Relaxed structures from a DFT study of atomic Cl adsorbed on Mo(110) precovered with 8.0 N per nm²

They can include metastable forms and reference structures, such as a clean host or a free molecule. Learned potentials proposed many of the starting structures, and made any amorphous part.

A slab (ClMo64N9), relaxed in rev-vdW-DF2 with the first 32 atoms held:
74
Lattice="10.9074 0 0 -3.6358 10.2836 0 0 0 22.5" pbc="T T F"
Mo 0 0 6
Mo 2.727 0 6
Mo 5.454 0 6
Mo 8.181 0 6
Mo -0.909 2.571 6
Mo 1.818 2.571 6
Mo 4.545 2.571 6
Mo 7.272 2.571 6
Mo -1.818 5.142 6
Mo 0.909 5.142 6
Mo 3.636 5.142 6
Mo 6.363 5.142 6
Mo -2.727 7.713 6
Mo 0 7.713 6
Mo 2.727 7.713 6
Mo 5.454 7.713 6
Mo 0.909 1.285 8.226
Mo 3.636 1.285 8.226
Mo 6.363 1.285 8.226
Mo 9.089 1.285 8.226
Mo 0 3.856 8.226
Mo 2.727 3.856 8.226
Mo 5.454 3.856 8.226
Mo 8.181 3.856 8.226
Mo -0.909 6.427 8.226
Mo 1.818 6.427 8.226
Mo 4.545 6.427 8.226
Mo 7.272 6.427 8.226
Mo -1.818 8.998 8.226
Mo 0.909 8.998 8.226
Mo 3.636 8.998 8.226
Mo 6.363 8.998 8.226
Mo 2.73 0.012 10.423
Mo 1.826 2.568 10.438
Mo 4.572 2.595 10.439
Mo 7.257 2.593 10.389
Mo 3.64 5.105 10.407
Mo 9.075 5.174 10.45
Mo 5.442 7.71 10.403
Mo 1.821 10.261 10.429
Mo 0.01 0.018 10.463
Mo -0.908 2.582 10.517
Mo 0.923 5.139 10.488
Mo 6.352 5.135 10.494
Mo -0.023 7.728 10.464
Mo 2.713 7.704 10.514
Mo 8.156 7.717 10.453
Mo 4.547 10.281 10.548
Mo 3.666 1.247 12.572
Mo 1.855 6.369 12.565
Mo 6.23 0.946 12.68
Mo 8.92 1.526 12.685
Mo 5.631 3.595 12.736
Mo 0.066 3.904 12.701
Mo 8.286 4.182 12.716
Mo 4.466 6.123 12.696
Mo 7.146 6.609 12.669
Mo -1.847 8.993 12.739
Mo 6.401 9.288 12.731
Mo 0.929 1.33 12.802
Mo 2.795 3.757 12.817
Mo -0.878 6.497 12.75
Mo 3.793 8.722 12.779
Mo 0.842 8.914 12.762
N 7.256 2.548 13.323
N 5.437 7.687 13.447
N 2.743 0.077 13.743
N 10.26 0.612 13.771
N 1.377 2.972 13.848
N 4.287 4.545 13.807
N -1.233 4.833 13.847
N -2.409 7.455 13.776
N 2.442 9.652 13.795
Cl 0.754 7.175 14.624

A slab (ClMo64N9), relaxed in rev-vdW-DF2 with the first 32 atoms held:
74
Lattice="10.9074 0 0 -3.6358 10.2836 0 0 0 22.5" pbc="T T F"
Mo 0 0 6
Mo 2.727 0 6
Mo 5.454 0 6
Mo 8.181 0 6
Mo -0.909 2.571 6
Mo 1.818 2.571 6
Mo 4.545 2.571 6
Mo 7.272 2.571 6
Mo -1.818 5.142 6
Mo 0.909 5.142 6
Mo 3.636 5.142 6
Mo 6.363 5.142 6
Mo -2.727 7.713 6
Mo 0 7.713 6
Mo 2.727 7.713 6
Mo 5.454 7.713 6
Mo 0.909 1.285 8.226
Mo 3.636 1.285 8.226
Mo 6.363 1.285 8.226
Mo 9.089 1.285 8.226
Mo 0 3.856 8.226
Mo 2.727 3.856 8.226
Mo 5.454 3.856 8.226
Mo 8.181 3.856 8.226
Mo -0.909 6.427 8.226
Mo 1.818 6.427 8.226
Mo 4.545 6.427 8.226
Mo 7.272 6.427 8.226
Mo -1.818 8.998 8.226
Mo 0.909 8.998 8.226
Mo 3.636 8.998 8.226
Mo 6.363 8.998 8.226
Mo 2.71 0.002 10.372
Mo 5.424 0.004 10.442
Mo 4.538 2.609 10.428
Mo 7.271 2.563 10.441
Mo -1.819 5.148 10.42
Mo 6.36 5.157 10.445
Mo 8.191 7.676 10.415
Mo 10.004 2.549 10.453
Mo 1.82 2.554 10.508
Mo 0.94 5.123 10.503
Mo 3.669 5.145 10.498
Mo -0.018 7.732 10.517
Mo 2.7 7.731 10.487
Mo 5.443 7.71 10.474
Mo 4.54 10.276 10.46
Mo 7.271 10.27 10.498
Mo 6.344 1.325 12.587
Mo 8.211 3.801 12.601
Mo -0.849 6.197 12.619
Mo 6.386 8.928 12.556
Mo 1.058 1.029 12.724
Mo 3.699 1.623 12.686
Mo -0.161 3.495 12.694
Mo 2.698 4.176 12.743
Mo 4.489 6.447 12.666
Mo -1.922 8.702 12.718
Mo 0.717 9.323 12.695
Mo 5.514 3.911 12.824
N 0.883 5.152 12.782
Mo 7.273 6.335 12.793
Mo 1.873 6.868 12.8
Mo 3.626 9.128 12.842
Mo 9.064 1.173 12.853
N 2.708 0.026 13.413
N 7.259 2.567 13.726
N -0.28 1.931 13.824
N 4.015 3.119 13.825
N 5.889 5.563 13.839
N -2.131 7.109 13.807
N 2.06 8.536 13.839
N 5.131 9.763 13.854
Cl 3.035 5.824 14.736

A slab (ClMo64N9), relaxed in rev-vdW-DF2 with the first 32 atoms held:
74
Lattice="10.9074 0 0 -3.6358 10.2836 0 0 0 22.5" pbc="T T F"
Mo 0 0 6
Mo 2.727 0 6
Mo 5.454 0 6
Mo 8.181 0 6
Mo -0.909 2.571 6
Mo 1.818 2.571 6
Mo 4.545 2.571 6
Mo 7.272 2.571 6
Mo -1.818 5.142 6
Mo 0.909 5.142 6
Mo 3.636 5.142 6
Mo 6.363 5.142 6
Mo -2.727 7.713 6
Mo 0 7.713 6
Mo 2.727 7.713 6
Mo 5.454 7.713 6
Mo 0.909 1.285 8.226
Mo 3.636 1.285 8.226
Mo 6.363 1.285 8.226
Mo 9.089 1.285 8.226
Mo 0 3.856 8.226
Mo 2.727 3.856 8.226
Mo 5.454 3.856 8.226
Mo 8.181 3.856 8.226
Mo -0.909 6.427 8.226
Mo 1.818 6.427 8.226
Mo 4.545 6.427 8.226
Mo 7.272 6.427 8.226
Mo -1.818 8.998 8.226
Mo 0.909 8.998 8.226
Mo 3.636 8.998 8.226
Mo 6.363 8.998 8.226
Mo 8.15 0.036 10.441
Mo 4.541 2.569 10.372
Mo 9.084 5.126 10.44
Mo 6.369 5.17 10.438
Mo -0.882 10.23 10.412
Mo -0.001 0.002 10.453
Mo 5.446 0.02 10.522
Mo 1.824 2.562 10.484
Mo 7.243 2.565 10.458
Mo 9.993 2.565 10.455
Mo 0.918 5.14 10.483
Mo 3.649 5.133 10.507
Mo -2.715 7.697 10.454
Mo -0.007 7.715 10.461
Mo 2.715 7.73 10.506
Mo 5.476 7.719 10.457
Mo 0.946 1.219 12.523
Mo 6.309 9.096 12.544
Mo 8.175 3.915 12.602
Mo 4.49 6.655 12.636
Mo 3.569 0.964 12.701
Mo 6.194 1.586 12.723
Mo 2.916 3.582 12.705
Mo 5.564 4.159 12.698
Mo -0.883 6.386 12.676
Mo 0.944 8.688 12.726
Mo 3.777 9.397 12.731
Mo -0.008 3.735 12.811
Mo 1.713 6.031 12.768
N 2.765 7.717 12.782
Mo -1.858 8.939 12.805
Mo 9.093 1.412 12.883
Mo 7.291 6.538 12.856
N 4.542 2.574 13.419
N 7.53 0.704 13.842
N -0.304 2.045 13.847
N 1.567 4.378 13.815
N 8.878 5.232 13.765
N 5.759 5.727 13.819
N 7.575 8.231 13.825
N -0.387 9.733 13.816
Cl 0.538 7.051 14.745

A slab (ClMo64N9), relaxed in rev-vdW-DF2 with the first 32 atoms held:
74
Lattice="10.9074 0 0 -3.6358 10.2836 0 0 0 22.5" pbc="T T F"
Mo 0 0 6
Mo 2.727 0 6
Mo 5.454 0 6
Mo 8.181 0 6
Mo -0.909 2.571 6
Mo 1.818 2.571 6
Mo 4.545 2.571 6
Mo 7.272 2.571 6
Mo -1.818 5.142 6
Mo 0.909 5.142 6
Mo 3.636 5.142 6
Mo 6.363 5.142 6
Mo -2.727 7.713 6
Mo 0 7.713 6
Mo 2.727 7.713 6
Mo 5.454 7.713 6
Mo 0.909 1.285 8.226
Mo 3.636 1.285 8.226
Mo 6.363 1.285 8.226
Mo 9.089 1.285 8.226
Mo 0 3.856 8.226
Mo 2.727 3.856 8.226
Mo 5.454 3.856 8.226
Mo 8.181 3.856 8.226
Mo -0.909 6.427 8.226
Mo 1.818 6.427 8.226
Mo 4.545 6.427 8.226
Mo 7.272 6.427 8.226
Mo -1.818 8.998 8.226
Mo 0.909 8.998 8.226
Mo 3.636 8.998 8.226
Mo 6.363 8.998 8.226
Mo 4.555 2.578 10.423
Mo 7.266 2.577 10.437
Mo 3.613 5.137 10.43
Mo 9.053 5.133 10.407
Mo 6.377 5.176 10.44
Mo 0.002 7.701 10.402
Mo 5.48 7.706 10.39
Mo -3.601 10.281 10.45
Mo 5.467 0.015 10.463
Mo 8.191 0.005 10.517
Mo 1.84 2.554 10.464
Mo 9.991 2.583 10.489
Mo 0.905 5.126 10.514
Mo 2.724 7.714 10.549
Mo 8.178 7.701 10.494
Mo -0.897 10.262 10.452
Mo -0.068 3.871 12.566
Mo 5.407 3.871 12.572
Mo 3.64 1.256 12.739
Mo 9.111 1.365 12.706
Mo 4.268 6.189 12.681
Mo -1.171 6.252 12.695
Mo 6.965 6.509 12.737
Mo -1.606 8.939 12.668
Mo 3.918 8.918 12.685
Mo 1.167 9.131 12.731
Mo 6.633 9.205 12.714
Mo 0.965 1.337 12.75
Mo 6.396 1.319 12.8
Mo 2.67 3.765 12.763
Mo 8.064 3.89 12.816
Mo 1.504 6.483 12.78
N 5.435 7.691 13.325
N -0.02 7.688 13.448
N 4.612 2.611 13.743
N 2.377 0.214 13.777
N 10.419 0.449 13.846
N 7.796 2.29 13.847
N 2.832 5.519 13.796
N 8.309 5.558 13.807
N 2.608 9.878 13.77
Cl 1.059 3.101 14.624

A slab (Mo64N9), relaxed in rev-vdW-DF2 with the first 32 atoms held:
73
Lattice="10.9074 0 0 -3.6358 10.2836 0 0 0 22.5" pbc="T T F"
Mo 0 0 6
Mo 2.727 0 6
Mo 5.454 0 6
Mo 8.181 0 6
Mo -0.909 2.571 6
Mo 1.818 2.571 6
Mo 4.545 2.571 6
Mo 7.272 2.571 6
Mo -1.818 5.142 6
Mo 0.909 5.142 6
Mo 3.636 5.142 6
Mo 6.363 5.142 6
Mo -2.727 7.713 6
Mo 0 7.713 6
Mo 2.727 7.713 6
Mo 5.454 7.713 6
Mo 0.909 1.285 8.226
Mo 3.636 1.285 8.226
Mo 6.363 1.285 8.226
Mo 9.089 1.285 8.226
Mo 0 3.856 8.226
Mo 2.727 3.856 8.226
Mo 5.454 3.856 8.226
Mo 8.181 3.856 8.226
Mo -0.909 6.427 8.226
Mo 1.818 6.427 8.226
Mo 4.545 6.427 8.226
Mo 7.272 6.427 8.226
Mo -1.818 8.998 8.226
Mo 0.909 8.998 8.226
Mo 3.636 8.998 8.226
Mo 6.363 8.998 8.226
Mo 10.004 2.542 10.44
Mo 4.54 2.599 10.441
Mo 7.272 2.571 10.449
Mo 0.918 5.146 10.394
Mo 6.368 5.145 10.448
Mo -2.699 7.667 10.43
Mo 2.7 7.758 10.429
Mo -0.918 10.279 10.394
Mo 4.539 10.281 10.447
Mo 1.818 2.571 10.534
Mo -1.793 5.146 10.46
Mo 3.634 5.149 10.497
Mo 5.454 7.713 10.462
Mo -3.633 10.276 10.497
Mo 1.793 10.28 10.46
Mo 0 7.713 10.556
Mo 4.515 6.499 12.545
Mo 6.392 8.927 12.545
Mo 6.349 1.333 12.607
Mo 8.194 3.81 12.607
Mo 1.062 1.033 12.727
Mo 3.742 1.591 12.701
Mo -0.107 3.553 12.699
Mo 2.573 4.11 12.727
Mo -0.737 6.142 12.733
Mo 1.928 6.755 12.733
Mo -1.929 8.672 12.733
Mo 0.736 9.286 12.733
Mo 9.082 1.195 12.823
Mo 5.46 3.949 12.825
Mo 7.286 6.322 12.848
Mo 3.621 9.104 12.846
N 2.708 0.005 13.382
N 0.928 5.138 13.381
N 7.274 2.57 13.742
N -0.288 1.96 13.797
N 3.923 3.183 13.799
N 5.789 5.648 13.829
N -2.087 7.061 13.817
N 2.088 8.367 13.816
N 5.118 9.779 13.828
